Relaxed crystal structures

ZrV2O6 (Cm), relaxed in HSEsol:
{"group": "Cm", "cell": {"a": 9.454, "b": 3.672, "c": 6.417, "beta": 117.5}, "sites": [["Zr", "2a", 0, 0, 0], ["V", "2a", 0.1551, 0, 0.5989], ["V", "2a", 0.7898, 0, 0.3621], ["O", "2a", -0.0176, 0, 0.6769], ["O", "2a", 0.2284, 0, 0.3502], ["O", "2a", 0.3171, 0, 0.8662], ["O", "2a", 0.6126, 0, 0.0648], ["O", "2a", 0.6652, 0, 0.5399], ["O", "2a", 0.9338, 0, 0.2662]]}

MnZrO3 (R3c), relaxed in r2SCAN:
{"group": "R3c", "cell": {"a": 5.389, "c": 14.449}, "sites": [["Mn", "6a", 0, 0, 0], ["Zr", "6a", 0, 0, 0.2159], ["O", "18b", 0.0413, 0.3554, 0.282]]}

Y2CrO6 (I-42m), relaxed in r2SCAN:
{"group": "I-42m", "cell": {"a": 4.058, "c": 14.784}, "sites": [["Y", "4e", 0, 0, 0.3192], ["Cr", "2a", 0, 0, 0], ["O", "4d", 0, 0.5, 0.25], ["O", "8i", 0.2285, 0.2285, 0.0661]]}

ZrV3O9 (C2/c), relaxed in r2SCAN:
{"group": "C2/c", "cell": {"a": 14.602, "b": 7.192, "c": 10.475, "beta": 126.6}, "sites": [["Zr", "4c", 0.25, 0.25, 0], ["V", "4e", 0, 0.4574, 0.25], ["V", "8f", 0.1168, 0.0971, 0.177], ["O", "4a", 0, 0, 0], ["O", "8f", 0.0628, 0.317, 0.1881], ["O", "8f", 0.102, 0.4056, 0.8998], ["O", "8f", 0.1556, 0.0374, 0.8344], ["O", "8f", 0.222, 0.1332, 0.1571]]}

Y3MnO7 (C2221), relaxed in r2SCAN:
{"group": "C222_1", "cell": {"a": 7.488, "b": 10.088, "c": 7.319}, "sites": [["Y", "4a", 0.0331, 0, 0], ["Y", "8c", 0.2284, 0.273, 0.7556], ["Mn", "4a", 0.4878, 0, 0], ["O", "4b", 0, 0.1346, 0.25], ["O", "4b", 0, 0.563, 0.25], ["O", "4b", 0, 0.8622, 0.25], ["O", "8c", 0.1888, 0.3884, 0.0329], ["O", "8c", 0.1986, 0.3751, 0.4751]]}

Y3AsO7 (Cmcm), no spin, relaxed in r2SCAN:
{"group": "Cmcm", "cell": {"a": 7.271, "b": 10.278, "c": 7.287}, "sites": [["Y", "4a", 0, 0, 0], ["Y", "8g", 0.2334, 0.2683, 0.25], ["As", "4b", 0, 0.5, 0], ["O", "4c", 0, 0.1364, 0.25], ["O", "4c", 0, 0.4428, 0.25], ["O", "4c", 0, 0.8704, 0.25], ["O", "16h", 0.183, 0.3795, 0.5288]]}

Zr11VO24 (P1), relaxed in r2SCAN:
{"group": "P1", "cell": {"a": 6.835, "b": 7.241, "c": 9.507, "alpha": 93.47, "beta": 91.55, "gamma": 115.96}, "sites": [["Zr", "1a", 0, 0, 0], ["Zr", "1a", 0.0177, 0.5412, 0.9569], ["Zr", "1a", 0.1314, 0.7772, 0.6468], ["Zr", "1a", 0.1633, 0.3157, 0.5979], ["Zr", "1a", 0.3201, 0.6625, 0.3341], ["Zr", "1a", 0.3581, 0.2035, 0.291], ["Zr", "1a", 0.4668, 0.4285, 0.9751], ["Zr", "1a", 0.6535, 0.327, 0.6701], ["Zr", "1a", 0.6868, 0.8704, 0.6253], ["Zr", "1a", 0.7952, 0.1083, 0.306], ["Zr", "1a", 0.8326, 0.6514, 0.2665], ["V", "1a", 0.5311, 0.9743, 0.9338], ["O", "1a", 0.0234, 0.4745, 0.7223], ["O", "1a", 0.0294, 0.9896, 0.2237], ["O", "1a", 0.0411, 0.0131, 0.6278], ["O", "1a", 0.0649, 0.7136, 0.429], ["O", "1a", 0.0928, 0.6072, 0.169], ["O", "1a", 0.1228, 0.3113, 0.9755], ["O", "1a", 0.1238, 0.3274, 0.3747], ["O", "1a", 0.0894, 0.8173, 0.8684], ["O", "1a", 0.3631, 0.1314, 0.0457], ["O", "1a", 0.3613, 0.6555, 0.5593], ["O", "1a", 0.3995, 0.3849, 0.7626], ["O", "1a", 0.3915, 0.7133, 0.9545], ["O", "1a", 0.4202, 0.2634, 0.5043], ["O", "1a", 0.4449, 0.9673, 0.3042], ["O", "1a", 0.4579, 0.9928, 0.7203], ["O", "1a", 0.4575, 0.497, 0.2078], ["O", "1a", 0.69, 0.8108, 0.388], ["O", "1a", 0.6993, 0.3221, 0.8943], ["O", "1a", 0.7337, 0.0521, 0.0898], ["O", "1a", 0.7111, 0.3469, 0.2924], ["O", "1a", 0.7622, 0.9536, 0.8399], ["O", "1a", 0.7718, 0.632, 0.6382], ["O", "1a", 0.7866, 0.6613, 0.0437], ["O", "1a", 0.7893, 0.1651, 0.5418]]}

Zr15VO32 (P1), relaxed in r2SCAN:
{"group": "P1", "cell": {"a": 5.176, "b": 10.286, "c": 10.708, "alpha": 98.98, "beta": 90.4, "gamma": 90.63}, "sites": [["Zr", "1a", 0, 0, 0], ["Zr", "1a", 0.0087, 0.0005, 0.5018], ["Zr", "1a", -0.0022, 0.5075, 0.0068], ["Zr", "1a", 0.4193, 0.997, 0.7527], ["Zr", "1a", 0.4227, 0.5015, 0.2541], ["Zr", "1a", 0.4224, 0.0013, 0.2502], ["Zr", "1a", 0.4922, 0.7256, 0.0387], ["Zr", "1a", 0.5145, 0.2232, 0.5392], ["Zr", "1a", 0.5073, 0.7233, 0.5465], ["Zr", "1a", 0.5067, 0.2296, 0.0397], ["Zr", "1a", 0.9143, 0.7165, 0.7935], ["Zr", "1a", 0.9183, 0.7273, 0.2932], ["Zr", "1a", 0.9262, 0.2248, 0.7896], ["Zr", "1a", 0.9268, 0.226, 0.2897], ["Zr", "1a", 1.0096, 0.5028, 0.5065], ["V", "1a", 0.4215, 0.4802, 0.7386], ["O", "1a", 0.1378, 0.8944, 0.8248], ["O", "1a", 0.1423, 0.8963, 0.3256], ["O", "1a", 0.1503, 0.3948, 0.327], ["O", "1a", 0.1787, 0.4073, 0.8177], ["O", "1a", 0.215, 0.1402, 0.6591], ["O", "1a", 0.2068, 0.6373, 0.1667], ["O", "1a", 0.2093, 0.1405, 0.1577], ["O", "1a", 0.2213, 0.6283, 0.6686], ["O", "1a", 0.1741, 0.6531, 0.9271], ["O", "1a", 0.218, 0.1407, 0.9074], ["O", "1a", 0.2181, 0.6393, 0.4149], ["O", "1a", 0.225, 0.1387, 0.4083], ["O", "1a", 0.285, 0.3979, 0.072], ["O", "1a", 0.2841, 0.8942, 0.5756], ["O", "1a", 0.2769, 0.897, 0.0758], ["O", "1a", 0.3051, 0.3965, 0.5751], ["O", "1a", 0.6597, 0.34, 0.7163], ["O", "1a", 0.64, 0.8324, 0.2185], ["O", "1a", 0.6503, 0.3343, 0.2162], ["O", "1a", 0.6452, 0.8321, 0.7193], ["O", "1a", 0.67, 0.5838, 0.8786], ["O", "1a", 0.7073, 0.0919, 0.882], ["O", "1a", 0.709, 0.5878, 0.386], ["O", "1a", 0.7122, 0.0884, 0.3835], ["O", "1a", 0.7262, 0.0921, 0.6354], ["O", "1a", 0.7264, 0.5869, 0.634], ["O", "1a", 0.718, 0.0907, 0.1324], ["O", "1a", 0.7175, 0.5913, 0.1339], ["O", "1a", 0.7822, 0.8323, 0.47], ["O", "1a", 0.7672, 0.8337, 0.9665], ["O", "1a", 0.7954, 0.33, 0.469], ["O", "1a", 0.7942, 0.3325, 0.9624]]}
